Relaxed surfaces of CoTe3 (Pnnm)

Miller indices refer to the conventional cell with roughly a = 5.3 Å, b = 6.3 Å, c = 11.5 Å. A slab's termination, or an adsorbate's site, needn't be the most stable one. Unless it was free, the lattice is the bulk crystal's, which may come from another functional.

A (001) slab (8 Co and 24 Te atoms), relaxed in r2SCAN:
32
Lattice="6.3536 0 0 0 10.6267 0 0 0 25.8978" pbc="T T F"
Te 2.355 4.19 7.472
Te 3.999 6.437 7.472
Te 0.943 1.507 9.104
Te 5.477 3.762 9.077
Te 0.877 6.865 9.077
Te 5.41 9.119 9.104
Co 3.151 2.774 9.36
Co 3.202 7.853 9.36
Co 0 0 10.995
Te 4.065 1.114 11.009
Co 0 5.313 10.981
Te 2.289 9.513 11.009
Te 2.279 4.207 11.106
Te 4.074 6.42 11.106
Te 5.525 3.843 12.943
Te 0.828 6.784 12.943
Te 0.828 1.471 12.955
Te 5.525 9.156 12.955
Te 4.074 1.106 14.791
Te 2.279 9.521 14.791
Co 0 0 14.917
Te 2.289 4.199 14.888
Co 0 5.313 14.903
Te 4.065 6.427 14.888
Co 3.202 2.539 16.538
Co 3.151 8.087 16.538
Te 0.877 1.552 16.821
Te 5.41 3.806 16.794
Te 0.943 6.821 16.794
Te 5.477 9.075 16.821
Te 3.999 1.124 18.426
Te 2.355 9.503 18.426

A (001) slab with H added as an adsorbate (8 Co, 1 H and 24 Te atoms), relaxed in r2SCAN with the first 18 atoms held:
33
Lattice="6.3536 0 0 0 10.6267 0 0 0 25.8978" pbc="T T F"
Te 2.355 4.19 6.222
Te 3.999 6.437 6.222
Te 5.477 3.762 7.827
Te 0.877 6.865 7.827
Te 0.943 1.507 7.854
Te 5.41 9.119 7.854
Co 3.151 2.774 8.11
Co 3.202 7.853 8.11
Co 0 0 9.745
Co 0 5.313 9.731
Te 4.065 1.114 9.759
Te 2.289 9.513 9.759
Te 2.279 4.207 9.856
Te 4.074 6.42 9.856
Te 0.828 1.471 11.705
Te 5.525 3.843 11.693
Te 0.828 6.784 11.693
Te 5.525 9.156 11.705
Te 4.05 1.063 13.507
Te 2.264 9.514 13.546
Te 2.291 4.183 13.6
Co 6.35 0 13.663
Co 0.01 5.305 13.661
Te 4.063 6.409 13.674
Co 3.17 2.6 15.339
Co 3.142 8.093 15.297
Te 0.95 6.829 15.533
Te 0.854 1.564 15.555
Te 5.429 3.804 15.571
Te 5.48 9.098 15.571
H 2.72 3.549 16.364
Te 4.026 1.109 17.21
Te 2.371 9.516 17.181

A (001) slab with H added as an adsorbate (8 Co, 1 H and 24 Te atoms), relaxed in r2SCAN with the first 18 atoms held:
33
Lattice="6.3536 0 0 0 10.6267 0 0 0 25.8978" pbc="T T F"
Te 2.355 4.19 6.222
Te 3.999 6.437 6.222
Te 5.477 3.762 7.827
Te 0.877 6.865 7.827
Te 0.943 1.507 7.854
Te 5.41 9.119 7.854
Co 3.151 2.774 8.11
Co 3.202 7.853 8.11
Co 0 0 9.745
Co 0 5.313 9.731
Te 4.065 1.114 9.759
Te 2.289 9.513 9.759
Te 2.279 4.207 9.856
Te 4.074 6.42 9.856
Te 0.828 1.471 11.705
Te 5.525 3.843 11.693
Te 0.828 6.784 11.693
Te 5.525 9.156 11.705
Te 4.063 1.102 13.541
Te 2.284 4.202 13.631
Te 2.289 9.551 13.563
Co 6.348 0.011 13.653
Co 0.005 5.315 13.67
Te 4.07 6.43 13.664
Co 3.161 2.552 15.273
Co 3.179 8.067 15.293
Te 0.834 1.584 15.546
Te 5.52 9.046 15.534
Te 5.377 3.793 15.552
Te 0.978 6.828 15.56
Te 3.839 1.273 17.309
H 1.095 9.745 17.312
Te 2.73 9.323 17.436

A (001) slab with S added as an adsorbate (8 Co, 1 S and 24 Te atoms), relaxed in r2SCAN with the first 18 atoms held:
33
Lattice="6.3536 0 0 0 10.6267 0 0 0 25.8978" pbc="T T F"
Te 2.355 4.19 6.222
Te 3.999 6.437 6.222
Te 5.477 3.762 7.827
Te 0.877 6.865 7.827
Te 0.943 1.507 7.854
Te 5.41 9.119 7.854
Co 3.151 2.774 8.11
Co 3.202 7.853 8.11
Co 0 0 9.745
Co 0 5.313 9.731
Te 4.065 1.114 9.759
Te 2.289 9.513 9.759
Te 2.279 4.207 9.856
Te 4.074 6.42 9.856
Te 0.828 1.471 11.705
Te 5.525 3.843 11.693
Te 0.828 6.784 11.693
Te 5.525 9.156 11.705
Te 4.069 1.096 13.546
Co 6.348 0.01 13.642
Te 2.288 9.509 13.585
Te 2.295 4.229 13.695
Co 6.335 5.311 13.682
Te 4.053 6.457 13.711
Co 3.199 2.524 15.3
Co 3.15 8.065 15.438
Te 0.869 1.552 15.546
Te 5.505 9.136 15.537
Te 5.396 3.778 15.565
Te 0.85 6.836 15.567
Te 3.958 1.154 17.253
Te 2.336 9.45 17.456
S 3.692 7.512 17.563
